Relaxed structures from a DFT study of interstitial O in amorphous Ga-Zn oxide (Ga:Zn = 5:1)

They can include metastable forms and reference structures, such as a clean host or a free molecule. Learned potentials proposed many of the starting structures, and made any amorphous part.

A periodic cell (Ga60O103Zn12), relaxed in r2SCAN:
175
Lattice="12.7802 0 0 0 12.7802 0 0 0 12.7802" pbc="T T T"
O 9.961 12.52 0.053
O 0.736 2.705 0.201
Ga 9.285 10.736 0.242
Ga 0.45 8.045 0.428
O 0.243 9.886 0.371
O 3.065 1.437 0.535
Ga 5.035 8.413 0.466
O 5.795 12.708 0.547
O 10.87 4.444 0.594
Zn 8.29 7.283 0.601
O 7.093 4.181 0.663
Ga 1.212 11.355 0.681
Ga 11.802 2.824 0.837
O 2.52 4.885 0.829
O 9.461 9.046 0.935
Ga 3.997 12.691 0.855
O 8.502 1.623 1.102
Ga 5.805 5.469 1.174
O 4.536 6.858 1.295
O 1.975 7.831 1.407
Zn 2.351 3.071 1.488
O 11.98 7.27 1.562
O 8.241 11.664 1.754
O 11.262 1.41 1.928
Ga 7.598 2.994 1.949
Ga 9.672 0.292 1.963
Ga 2.938 6.234 2.001
O 5.22 9.411 2.035
Ga 6.724 0.055 2.13
Ga 11.342 5.503 2.218
O 7.035 6.535 2.198
O 9.638 6.477 2.247
Ga 10.437 8.177 2.175
O 1.152 12.367 2.199
O 4.896 4.229 2.279
O 12.369 3.897 2.45
O 10.894 11.631 2.492
O 3.933 12.21 2.614
O 6.344 1.825 2.696
Ga 12.29 0.045 2.847
O 8.676 3.979 3.078
O 3.991 5.025 3.126
Ga 1.64 8.403 3.147
Ga 4.208 10.468 3.14
Zn 6.167 8.046 3.23
O 2.171 2.407 3.371
Ga 8.262 5.789 3.446
Zn 7.906 10.653 3.501
Zn 2.472 0.366 3.557
O 2.509 9.934 3.554
O 9.122 0.975 3.67
O 2.142 6.686 3.653
O 6.561 12.021 3.774
Zn 9.852 2.711 3.914
Ga 0.246 2.946 3.874
O 10.476 8.912 3.871
O 7.754 8.856 3.969
O 11.58 6.018 4.088
Ga 10.79 10.762 4.15
O 12.598 1.215 4.237
O 0.268 8.863 4.213
Ga 5.691 1.954 4.431
O 4.984 7.259 4.587
Ga 5.02 5.345 4.724
O 12.34 11.518 4.696
O 6.852 5.185 4.835
O 4.709 3.41 4.894
Ga 11.876 7.677 4.925
O 4.888 10.201 4.864
O 4.54 0.604 5.005
Ga 2.847 3.3 4.956
O 1.091 4.149 5.036
O 9.233 11.221 4.97
O 11.185 3.397 5.055
O 8.944 6.622 5.072
Zn 1.241 10.464 5.087
Ga 8.58 0.305 5.324
Ga 8.967 8.505 5.351
O 1.865 12.459 5.367
O 7.21 1.936 5.494
Ga 2.043 6.414 5.457
Ga 5.596 11.863 5.465
Ga 12.196 4.986 5.588
Ga 4.449 8.582 5.754
Ga 0.023 0.205 5.859
O 3.413 5.236 5.987
O 0.319 6.587 6.059
O 2.644 8.068 6.117
Ga 7.926 5.706 6.287
O 10.757 8.287 6.296
O 2.743 2.188 6.421
O 7.235 12.193 6.366
Ga 3.218 0.364 6.489
O 9.885 1.04 6.456
O 12.717 1.851 6.821
Ga 11.007 2.665 6.812
O 8.074 9.182 6.893
Ga 7.118 2.939 7
O 8.513 4.191 7.138
O 1.002 10.116 7.074
O 4.503 11.934 7.092
O 11.659 4.452 7.329
O 11.845 12.199 7.346
O 4.982 8.714 7.418
Ga 7.949 10.937 7.468
O 5.677 4.051 7.58
O 7.165 6.703 7.646
Ga 3.863 4.564 7.698
Ga 1.769 8.57 7.672
Ga 1.421 2.18 7.854
O 2.071 0.41 8.075
Ga 11.254 8.063 8.055
Ga 6.635 8.539 8.105
Ga 10.37 0.276 8.195
Ga 12.51 10.784 8.24
O 2.373 3.774 8.388
O 7.639 2.12 8.546
O 0.264 7.753 8.485
O 10.395 2.236 8.566
O 9.209 11.621 8.641
Ga 6.234 5.532 8.73
O 6.597 10.503 8.693
Ga 5.068 11.534 8.803
O 4.447 5.876 8.899
O 10.427 6.668 8.905
O 11.121 9.691 8.908
Ga 11.601 5.255 8.981
Zn 8.872 3.594 9.163
O 2.603 8.192 9.263
O 0.446 2.552 9.621
Ga 2.062 12.192 9.6
O 5.279 0.349 9.736
O 3.477 10.985 9.676
O 8.42 8.732 9.8
O 0.643 11.041 9.837
O 11.255 0.349 9.949
Ga 6.733 1.43 9.918
O 0.438 5.416 9.888
O 5.911 7.948 9.851
O 7.475 5.074 9.973
Ga 9.552 10.274 9.99
Ga 11.46 2.274 10.121
Ga 1.558 3.978 10.053
Zn 8.832 6.844 10.073
Ga 1.234 7.116 10.096
Ga 4.11 7.435 10.069
O 10.684 4.197 10.211
O 2.486 0.758 10.766
Zn 4.064 1.864 10.786
O 5.782 2.709 10.869
O 2.78 6.316 10.948
Ga 6.914 9.169 10.992
O 7.929 0.623 11.051
Zn 12.549 9.775 11.087
O 2.899 3.478 11.168
O 5.654 10.571 11.323
O 0.222 7.914 11.403
Ga 3.848 10.37 11.373
O 10.817 10.608 11.392
O 8.579 3.304 11.452
Ga 6.771 4.115 11.547
O 8.222 10.591 11.51
Ga 11.382 12.436 11.63
O 3.882 8.596 11.79
Zn 6.799 12.025 11.779
O 10.945 2.012 11.94
Ga 9.849 4.655 11.884
O 9.112 6.309 11.899
Ga 3.475 5.009 12.022
Ga 9.073 1.576 12.119
O 5.301 5.268 12.068
Ga 1.519 1.278 12.216
O 0.321 12.595 12.331
O 6.75 8.206 12.589
O 2.991 11.318 12.768

A periodic cell (Ga60O103Zn12), relaxed in HSE06:
175
Lattice="12.7802 0 0 0 12.7802 0 0 0 12.7802" pbc="T T T"
O 9.967 12.514 0.059
O 0.731 2.693 0.196
Ga 9.286 10.741 0.252
Ga 0.444 8.037 0.425
O 0.26 9.877 0.357
O 3.054 1.422 0.541
Ga 5.04 8.413 0.468
O 10.878 4.446 0.587
Zn 8.296 7.3 0.589
O 5.789 12.705 0.57
O 7.088 4.179 0.66
Ga 1.213 11.351 0.668
Ga 11.801 2.825 0.833
O 2.534 4.883 0.827
O 9.471 9.056 0.948
Ga 3.993 12.686 0.867
O 8.518 1.638 1.105
Ga 5.807 5.472 1.168
O 4.534 6.857 1.282
O 1.955 7.811 1.414
Zn 2.342 3.066 1.478
O 11.97 7.267 1.556
O 8.243 11.681 1.758
O 11.273 1.398 1.907
Ga 7.591 2.995 1.943
Ga 9.672 0.303 1.969
Ga 2.945 6.229 1.999
O 5.205 9.403 2.041
Ga 6.722 0.053 2.146
Ga 11.341 5.502 2.216
O 7.037 6.541 2.189
Ga 10.435 8.171 2.183
O 1.137 12.345 2.192
O 4.899 4.249 2.28
O 9.64 6.474 2.255
O 12.354 3.889 2.452
O 10.888 11.64 2.505
O 3.912 12.194 2.617
O 6.357 1.822 2.711
Ga 12.285 0.047 2.832
O 8.649 3.985 3.083
O 4.016 5.029 3.11
Ga 4.203 10.46 3.149
Zn 6.169 8.049 3.238
Ga 1.641 8.388 3.15
O 2.157 2.401 3.365
Ga 8.252 5.795 3.443
Zn 7.913 10.661 3.511
Zn 2.449 0.357 3.551
O 2.51 9.911 3.563
O 9.12 0.981 3.679
O 2.158 6.68 3.655
O 6.542 12 3.767
Ga 0.232 2.935 3.869
O 10.478 8.913 3.873
Zn 9.8 2.733 3.959
O 7.756 8.861 3.978
O 11.577 6.008 4.091
O 12.597 1.201 4.229
O 0.265 8.839 4.209
Ga 10.796 10.758 4.15
Ga 5.691 1.961 4.442
O 4.979 7.263 4.592
Ga 5.006 5.349 4.723
O 12.34 11.503 4.709
O 6.833 5.197 4.836
Ga 2.834 3.279 4.95
O 4.689 3.411 4.88
Ga 11.876 7.662 4.928
O 4.878 10.204 4.871
O 4.55 0.605 5.008
O 1.084 4.128 5.028
O 9.244 11.225 4.965
O 11.182 3.386 5.063
O 8.923 6.621 5.07
Zn 1.234 10.448 5.087
Ga 8.596 0.296 5.33
Ga 8.963 8.498 5.355
O 1.864 12.455 5.368
O 7.2 1.942 5.511
Ga 2.05 6.42 5.457
Ga 5.596 11.864 5.465
Ga 12.202 4.974 5.585
Ga 4.443 8.584 5.752
Ga 0.026 0.195 5.854
O 3.411 5.24 5.99
O 0.325 6.571 6.048
O 2.643 8.067 6.126
Ga 7.905 5.709 6.284
O 10.755 8.266 6.294
O 2.74 2.176 6.412
O 7.245 12.181 6.352
Ga 3.219 0.358 6.482
O 9.887 1.037 6.466
O 12.727 1.841 6.813
Ga 11.028 2.655 6.819
O 8.075 9.183 6.897
Ga 7.112 2.942 7.014
O 8.492 4.203 7.141
O 0.998 10.107 7.078
O 4.509 11.944 7.091
O 11.664 4.449 7.327
O 4.981 8.712 7.409
O 11.854 12.203 7.353
Ga 7.948 10.935 7.471
O 5.67 4.053 7.584
O 7.154 6.705 7.646
Ga 3.863 4.576 7.698
Ga 1.769 8.569 7.676
Ga 1.428 2.17 7.847
O 2.081 0.41 8.075
Ga 11.264 8.061 8.051
Ga 6.625 8.542 8.099
Ga 10.376 0.272 8.197
Ga 12.513 10.784 8.239
O 2.391 3.755 8.385
O 0.271 7.745 8.48
O 7.633 2.133 8.56
O 10.401 2.233 8.563
O 9.214 11.615 8.638
Ga 6.236 5.53 8.729
O 6.59 10.509 8.68
Ga 5.071 11.55 8.803
O 4.452 5.881 8.898
O 10.446 6.668 8.905
O 11.127 9.689 8.896
Ga 11.612 5.251 8.978
Zn 8.87 3.602 9.162
O 2.602 8.191 9.262
O 0.439 2.557 9.603
Ga 2.065 12.197 9.6
O 5.279 0.371 9.716
O 3.485 11.003 9.684
O 5.91 7.967 9.848
O 8.427 8.747 9.816
O 0.65 11.042 9.829
Ga 6.733 1.437 9.93
O 0.453 5.412 9.873
O 11.249 0.353 9.954
Ga 1.56 3.968 10.037
O 7.467 5.075 9.977
Ga 9.558 10.278 9.992
Ga 11.46 2.273 10.116
Zn 8.856 6.862 10.077
Ga 1.241 7.113 10.097
Ga 4.113 7.446 10.063
O 10.689 4.199 10.207
O 2.473 0.77 10.76
Zn 4.058 1.877 10.764
O 5.785 2.71 10.879
O 2.793 6.331 10.95
Ga 6.914 9.184 10.989
O 7.923 0.637 11.068
Zn 12.555 9.774 11.084
O 2.897 3.493 11.158
O 5.665 10.591 11.308
O 0.229 7.907 11.401
Ga 3.863 10.383 11.374
O 10.823 10.612 11.381
O 8.584 3.315 11.455
Ga 6.77 4.117 11.547
O 8.229 10.597 11.524
Ga 11.377 12.436 11.63
O 3.901 8.615 11.79
Zn 6.813 12.028 11.811
O 10.94 2.017 11.932
Ga 9.857 4.658 11.88
O 9.124 6.311 11.897
Ga 3.476 5.017 12.017
Ga 9.074 1.59 12.122
O 5.3 5.262 12.072
Ga 1.518 1.266 12.22
O 0.32 12.589 12.325
O 6.75 8.222 12.584
O 2.993 11.326 12.761

A periodic cell (Ga60O103Zn12, charge -1, net moment 1 μB), relaxed in r2SCAN:
175
Lattice="12.7802 0 0 0 12.7802 0 0 0 12.7802" pbc="T T T"
O 9.921 12.558 0.075
O 0.718 2.717 0.178
Ga 9.308 10.76 0.268
Ga 0.527 8.044 0.416
O 0.277 9.882 0.384
O 7.347 4.337 0.52
Ga 5.014 8.366 0.51
O 3.027 1.431 0.582
O 10.896 4.458 0.57
Zn 8.349 7.338 0.555
O 5.775 12.688 0.557
Ga 1.209 11.376 0.687
Ga 11.786 2.828 0.829
O 2.601 4.842 0.868
O 9.503 9.063 0.942
Ga 3.98 12.697 0.873
O 8.425 1.716 1.141
Ga 5.988 5.546 1.158
O 4.581 6.797 1.408
O 2.04 7.797 1.413
Zn 2.256 3.058 1.525
O 12.047 7.275 1.541
O 8.231 11.68 1.772
O 11.238 1.425 1.921
Ga 9.619 0.356 1.972
Ga 7.385 3.159 1.991
O 5.224 9.415 2.031
Ga 6.704 0.039 2.146
Ga 2.958 6.171 2.079
O 7.197 6.69 2.148
Ga 11.393 5.501 2.209
O 9.73 6.482 2.249
Ga 10.505 8.18 2.159
O 1.12 12.38 2.206
O 12.394 3.885 2.438
O 10.86 11.654 2.486
O 5.752 4.367 2.552
O 3.902 12.216 2.629
O 6.319 1.765 2.73
Ga 12.255 0.062 2.844
O 8.689 4.018 3.025
Ga 1.661 8.42 3.133
Zn 6.223 8.075 3.22
Ga 4.238 10.48 3.156
O 2.143 2.398 3.395
O 3.492 4.895 3.442
Ga 8.351 5.834 3.45
O 2.517 9.956 3.522
Zn 7.923 10.66 3.518
Zn 2.444 0.393 3.556
O 9.122 0.968 3.704
O 2.058 6.695 3.683
O 6.472 11.912 3.742
Zn 9.771 2.745 3.912
Ga 0.251 2.931 3.881
O 10.507 8.924 3.852
O 7.77 8.875 4.037
O 11.621 6.032 4.072
Ga 10.794 10.77 4.138
O 12.538 1.219 4.249
Ga 5.274 5.15 4.237
O 0.289 8.877 4.203
O 4.998 7.113 4.423
Ga 5.701 1.912 4.469
O 12.341 11.517 4.694
O 7.023 5.253 4.845
O 4.791 3.412 4.939
Ga 2.876 3.467 4.944
Ga 11.899 7.69 4.926
O 4.886 10.106 4.876
O 4.568 0.563 5.035
O 1.006 4.145 5.045
O 9.247 11.217 4.985
O 11.103 3.413 5.077
O 9.078 6.664 5.114
Zn 1.258 10.478 5.072
Ga 8.6 0.306 5.358
Ga 9.02 8.54 5.382
O 1.857 12.463 5.362
O 7.245 1.929 5.508
Ga 2.01 6.376 5.497
Ga 5.582 11.784 5.482
Ga 12.16 4.989 5.583
Ga 4.507 8.4 5.668
Ga 0.016 0.205 5.86
O 3.225 5.133 6.096
O 0.278 6.604 6.088
O 2.678 8.03 6.098
O 2.72 2.202 6.337
Ga 8.045 5.732 6.313
O 10.821 8.386 6.301
O 7.232 12.168 6.349
Ga 3.226 0.382 6.464
O 9.897 1.019 6.494
O 12.708 1.842 6.838
Ga 10.999 2.673 6.821
O 8.134 9.193 6.934
Ga 7.145 2.952 7.002
O 1.05 10.125 7.071
O 4.472 11.889 7.089
O 8.559 4.184 7.166
O 11.673 4.448 7.339
O 5.065 8.518 7.325
O 11.858 12.178 7.352
Ga 7.961 10.946 7.484
O 5.714 4.047 7.597
Ga 3.89 4.554 7.7
O 7.3 6.702 7.708
Ga 1.836 8.582 7.654
Ga 1.453 2.187 7.811
O 2.102 0.424 8.066
Ga 11.309 8.087 8.051
Ga 6.68 8.529 8.099
Ga 10.398 0.272 8.22
Ga 12.549 10.774 8.244
O 7.653 2.098 8.537
O 2.511 3.632 8.483
O 0.319 7.805 8.492
O 10.402 2.248 8.583
O 6.566 10.494 8.648
Ga 6.273 5.529 8.698
O 9.211 11.628 8.669
Ga 5.062 11.553 8.808
O 4.488 5.851 8.926
O 10.477 6.684 8.882
Ga 11.641 5.259 8.982
O 11.156 9.697 8.952
Zn 8.895 3.562 9.184
O 2.667 8.185 9.247
O 0.451 2.554 9.624
Ga 2.076 12.21 9.596
O 5.262 0.401 9.68
O 3.482 10.991 9.691
O 0.52 5.427 9.82
O 5.926 7.972 9.846
O 8.43 8.758 9.817
O 0.671 11.046 9.84
O 11.281 0.359 9.95
Ga 6.74 1.441 9.92
O 7.494 5.11 9.978
Zn 8.853 6.856 10.018
Ga 9.57 10.286 10.018
Ga 11.469 2.299 10.134
Ga 1.584 3.95 10.061
Ga 1.282 7.133 10.082
Ga 4.15 7.412 10.07
O 10.761 4.221 10.244
Zn 4.065 1.906 10.698
O 2.506 0.767 10.77
O 5.796 2.738 10.859
O 2.815 6.325 10.974
Ga 6.912 9.175 11.005
O 7.906 0.635 11.082
Zn 12.547 9.804 11.101
O 2.899 3.471 11.219
O 8.631 3.291 11.339
O 5.664 10.601 11.269
O 0.28 7.939 11.391
Ga 3.863 10.37 11.389
O 10.824 10.658 11.425
Ga 6.801 4.15 11.509
O 8.226 10.588 11.55
Ga 11.359 12.517 11.663
O 3.901 8.596 11.818
Zn 6.814 12.021 11.819
O 10.94 1.977 11.949
Ga 9.839 4.682 11.886
O 9.188 6.372 11.856
Ga 3.499 5.005 12.045
O 5.315 5.257 12.122
Ga 1.531 1.293 12.21
Ga 9.024 1.62 12.169
O 0.321 12.613 12.332
O 6.723 8.191 12.584
O 2.989 11.323 12.77

A periodic cell (Ga60O103Zn12, charge -1, net moment 1 μB), relaxed in HSE06:
175
Lattice="12.7802 0 0 0 12.7802 0 0 0 12.7802" pbc="T T T"
O 9.931 12.55 0.083
O 0.713 2.704 0.182
Ga 9.304 10.766 0.277
Ga 0.511 8.045 0.414
O 0.29 9.88 0.369
O 7.346 4.334 0.509
Zn 8.354 7.35 0.548
Ga 5.026 8.366 0.511
O 3.019 1.418 0.584
O 10.904 4.463 0.564
O 5.767 12.685 0.577
Ga 1.209 11.376 0.677
Ga 11.783 2.831 0.826
O 2.62 4.84 0.865
Ga 3.976 12.692 0.885
O 9.512 9.074 0.952
O 8.43 1.725 1.145
Ga 5.993 5.54 1.159
O 4.585 6.797 1.401
O 2.014 7.788 1.418
Zn 2.254 3.053 1.513
O 12.035 7.278 1.537
O 8.231 11.695 1.776
O 11.239 1.425 1.914
Ga 9.615 0.366 1.977
Ga 7.375 3.176 1.996
Ga 2.956 6.188 2.049
O 5.213 9.406 2.037
O 7.202 6.692 2.14
Ga 6.704 0.043 2.157
Ga 11.387 5.504 2.208
Ga 10.501 8.18 2.17
O 1.103 12.368 2.199
O 9.732 6.485 2.257
O 12.378 3.884 2.44
O 5.772 4.365 2.546
O 10.856 11.667 2.502
O 3.879 12.202 2.632
O 6.333 1.765 2.745
Ga 12.248 0.07 2.834
O 8.69 4.024 3.021
Ga 1.667 8.411 3.142
Zn 6.231 8.075 3.223
Ga 4.241 10.476 3.166
O 2.138 2.406 3.393
Ga 8.346 5.832 3.445
O 3.458 4.916 3.452
O 2.525 9.938 3.535
Zn 7.926 10.674 3.533
Zn 2.424 0.391 3.553
O 9.118 0.972 3.713
O 2.1 6.696 3.685
O 6.445 11.893 3.728
Zn 9.755 2.756 3.926
Ga 0.248 2.928 3.872
O 10.509 8.931 3.855
O 7.774 8.884 4.043
O 11.617 6.028 4.074
Ga 10.798 10.773 4.142
O 12.547 1.213 4.242
Ga 5.288 5.142 4.213
O 0.289 8.858 4.199
O 5.01 7.101 4.428
Ga 5.698 1.917 4.476
O 12.34 11.511 4.708
O 7.025 5.246 4.841
O 4.767 3.418 4.901
Ga 11.899 7.681 4.927
O 4.883 10.102 4.884
O 4.575 0.564 5.041
Ga 2.859 3.457 4.964
O 0.997 4.131 5.041
O 9.255 11.226 4.983
O 11.101 3.406 5.088
O 9.059 6.665 5.111
Zn 1.251 10.469 5.072
Ga 8.612 0.306 5.366
Ga 9.016 8.534 5.383
O 1.857 12.463 5.364
O 7.228 1.929 5.527
Ga 2.015 6.372 5.497
Ga 5.582 11.785 5.482
Ga 12.161 4.981 5.581
Ga 4.506 8.392 5.662
Ga 0.021 0.202 5.856
O 3.199 5.114 6.111
O 0.283 6.592 6.073
O 2.683 8.016 6.107
O 2.724 2.191 6.344
Ga 8.031 5.733 6.308
O 10.818 8.363 6.3
O 7.24 12.155 6.334
Ga 3.228 0.375 6.462
O 9.899 1.017 6.505
O 12.72 1.837 6.835
Ga 11.02 2.667 6.827
O 8.132 9.193 6.934
Ga 7.14 2.953 7.016
O 1.047 10.11 7.072
O 4.48 11.898 7.09
O 8.537 4.195 7.174
O 11.676 4.45 7.339
O 5.067 8.507 7.314
O 11.871 12.186 7.361
Ga 7.96 10.944 7.484
O 5.705 4.046 7.596
Ga 3.886 4.558 7.709
O 7.289 6.702 7.701
Ga 1.835 8.572 7.654
Ga 1.461 2.175 7.815
Ga 11.319 8.082 8.048
O 2.111 0.419 8.068
Ga 6.671 8.531 8.09
Ga 10.404 0.269 8.222
Ga 12.554 10.774 8.24
O 2.521 3.615 8.49
O 0.326 7.788 8.486
O 7.645 2.107 8.55
O 10.409 2.248 8.579
O 6.56 10.498 8.634
Ga 6.275 5.524 8.691
O 9.217 11.621 8.663
Ga 5.065 11.565 8.809
O 4.494 5.855 8.924
O 10.495 6.684 8.886
O 11.165 9.694 8.938
Ga 11.651 5.256 8.983
Zn 8.894 3.563 9.184
O 2.665 8.184 9.246
O 0.443 2.556 9.618
Ga 2.082 12.212 9.599
O 5.267 0.413 9.672
O 3.491 11.005 9.701
O 0.531 5.422 9.818
O 5.925 7.99 9.841
O 8.437 8.771 9.829
O 0.678 11.049 9.83
Ga 6.74 1.447 9.934
O 11.267 0.367 9.957
O 7.485 5.112 9.977
Zn 8.872 6.87 10.023
Ga 9.577 10.289 10.016
Ga 11.464 2.3 10.134
Ga 1.58 3.94 10.054
Ga 1.289 7.128 10.084
Ga 4.155 7.421 10.06
O 10.769 4.221 10.242
Zn 4.06 1.916 10.688
O 2.494 0.779 10.765
O 5.797 2.742 10.865
O 2.83 6.338 10.974
Ga 6.913 9.188 11.001
O 7.899 0.649 11.101
Zn 12.554 9.803 11.093
O 2.895 3.483 11.215
O 8.638 3.299 11.335
O 5.673 10.615 11.261
O 0.287 7.935 11.39
Ga 3.877 10.379 11.393
O 10.829 10.659 11.41
Ga 6.8 4.156 11.507
O 8.232 10.595 11.559
Ga 11.353 12.512 11.662
O 3.918 8.611 11.822
Zn 6.821 12.024 11.844
O 10.933 1.983 11.949
Ga 9.844 4.682 11.883
O 9.195 6.369 11.855
Ga 3.504 5.01 12.036
O 5.315 5.254 12.127
Ga 1.528 1.283 12.214
Ga 9.022 1.635 12.176
O 0.318 12.61 12.327
O 6.728 8.206 12.578
O 2.989 11.331 12.765

A periodic cell (Ga60O103Zn12, charge -2), relaxed in r2SCAN:
175
Lattice="12.7802 0 0 0 12.7802 0 0 0 12.7802" pbc="T T T"
O 9.917 12.556 0.07
O 0.72 2.719 0.2
Ga 9.307 10.763 0.271
Ga 0.563 8.043 0.42
O 0.269 9.887 0.377
O 7.433 4.379 0.467
Zn 8.341 7.342 0.548
Ga 4.968 8.312 0.539
O 3.039 1.437 0.582
O 10.895 4.456 0.566
O 5.771 12.669 0.551
Ga 1.198 11.381 0.689
Ga 11.786 2.83 0.84
O 2.555 4.875 0.916
O 9.502 9.066 0.935
Ga 3.976 12.693 0.866
O 8.453 1.74 1.125
Ga 6.02 5.53 1.155
O 4.565 6.734 1.438
O 2.076 7.836 1.404
Zn 2.293 3.074 1.546
O 12.053 7.279 1.531
O 8.231 11.682 1.776
O 11.241 1.414 1.915
Ga 9.618 0.36 1.969
Ga 7.421 3.179 1.979
O 5.197 9.395 2.032
O 7.205 6.706 2.138
Ga 10.512 8.18 2.148
Ga 6.685 0.005 2.15
Ga 11.387 5.503 2.213
O 9.731 6.488 2.238
O 1.108 12.385 2.207
Ga 2.976 6.089 2.254
O 12.363 3.878 2.456
O 5.9 4.302 2.507
O 10.86 11.647 2.477
O 3.901 12.211 2.62
O 6.367 1.731 2.734
Ga 12.247 0.062 2.868
O 8.749 4.023 3.01
Ga 1.624 8.467 3.099
Zn 6.208 8.054 3.233
Ga 4.231 10.472 3.163
O 2.124 2.366 3.386
Ga 8.347 5.824 3.436
O 3.489 4.794 3.507
O 2.498 9.988 3.528
Zn 7.93 10.652 3.532
Zn 2.445 0.383 3.553
O 9.147 0.963 3.707
O 1.949 6.769 3.675
O 6.445 11.864 3.732
O 10.465 8.925 3.842
Zn 9.807 2.739 3.904
Ga 0.291 2.933 3.875
Ga 5.25 5.045 4.145
O 11.611 6.046 4.069
O 7.741 8.874 4.062
Ga 10.799 10.759 4.128
O 0.231 8.949 4.158
O 12.501 1.246 4.264
O 4.959 7.104 4.391
Ga 5.727 1.881 4.461
O 12.327 11.55 4.686
O 6.994 5.27 4.804
Ga 2.927 3.525 4.891
Ga 11.927 7.7 4.915
O 4.859 10.099 4.888
O 4.573 0.542 5.023
O 4.863 3.366 5.016
O 0.993 4.157 5.048
O 9.255 11.222 4.982
O 11.066 3.443 5.116
O 9.068 6.651 5.112
Zn 1.248 10.492 5.072
Ga 8.613 0.311 5.364
Ga 9.02 8.522 5.373
O 1.848 12.476 5.366
O 7.271 1.899 5.513
Ga 2.019 6.353 5.453
Ga 5.573 11.762 5.488
Ga 12.156 5 5.582
Ga 4.495 8.37 5.651
Ga 0.008 0.225 5.865
O 0.283 6.62 6.078
O 2.669 8.016 6.087
O 3.192 5.129 6.155
O 2.712 2.225 6.302
Ga 8.003 5.723 6.284
O 10.827 8.384 6.286
O 7.234 12.15 6.335
Ga 3.232 0.408 6.449
O 9.909 1.014 6.506
Ga 11.002 2.691 6.835
O 12.704 1.849 6.86
O 8.146 9.182 6.939
Ga 7.123 2.943 6.993
O 1.042 10.108 7.064
O 4.47 11.907 7.097
O 8.525 4.187 7.16
O 5.059 8.509 7.309
O 11.692 4.462 7.356
O 11.867 12.177 7.357
Ga 7.965 10.938 7.476
O 5.714 4.035 7.63
Ga 1.829 8.554 7.636
Ga 3.892 4.546 7.719
O 7.287 6.7 7.694
Ga 1.473 2.203 7.793
Ga 11.31 8.085 8.037
O 2.113 0.438 8.061
Ga 6.669 8.528 8.085
Ga 10.403 0.272 8.222
Ga 12.554 10.768 8.243
O 7.645 2.081 8.523
O 2.566 3.574 8.539
O 0.315 7.801 8.496
O 10.395 2.266 8.589
O 6.56 10.492 8.629
Ga 6.275 5.531 8.699
O 9.21 11.626 8.668
Ga 5.058 11.554 8.814
O 4.492 5.846 8.947
O 10.484 6.688 8.883
O 11.154 9.695 8.942
Ga 11.654 5.267 8.997
Zn 8.882 3.556 9.171
O 2.668 8.177 9.237
O 0.451 2.563 9.634
Ga 2.078 12.228 9.595
O 5.259 0.398 9.692
O 3.474 10.998 9.696
O 0.546 5.426 9.812
O 5.924 7.974 9.838
O 8.428 8.76 9.828
O 0.672 11.058 9.839
O 11.275 0.371 9.945
Ga 6.736 1.439 9.916
O 7.5 5.126 9.98
Zn 8.864 6.861 10.017
Ga 9.57 10.283 10.016
Ga 11.469 2.319 10.137
Ga 1.595 3.943 10.084
Ga 1.289 7.136 10.087
Ga 4.15 7.407 10.071
O 10.782 4.235 10.264
Zn 4.055 1.944 10.707
O 2.504 0.788 10.771
O 5.801 2.743 10.851
O 2.818 6.332 10.988
Ga 6.9 9.163 11.016
O 7.903 0.633 11.078
Zn 12.552 9.81 11.109
O 5.661 10.603 11.238
O 8.644 3.276 11.292
O 2.892 3.493 11.273
O 0.288 7.946 11.393
Ga 3.863 10.366 11.393
O 10.825 10.667 11.414
Ga 6.803 4.159 11.501
O 8.219 10.582 11.559
Ga 11.359 12.531 11.661
O 3.904 8.592 11.816
Zn 6.81 12.017 11.809
O 10.949 1.967 11.949
Ga 9.816 4.683 11.897
O 9.208 6.391 11.852
Ga 3.474 5.04 12.114
O 5.305 5.232 12.144
Ga 1.534 1.306 12.22
Ga 9.03 1.622 12.155
O 0.324 12.619 12.325
O 6.69 8.177 12.59
O 2.979 11.326 12.763
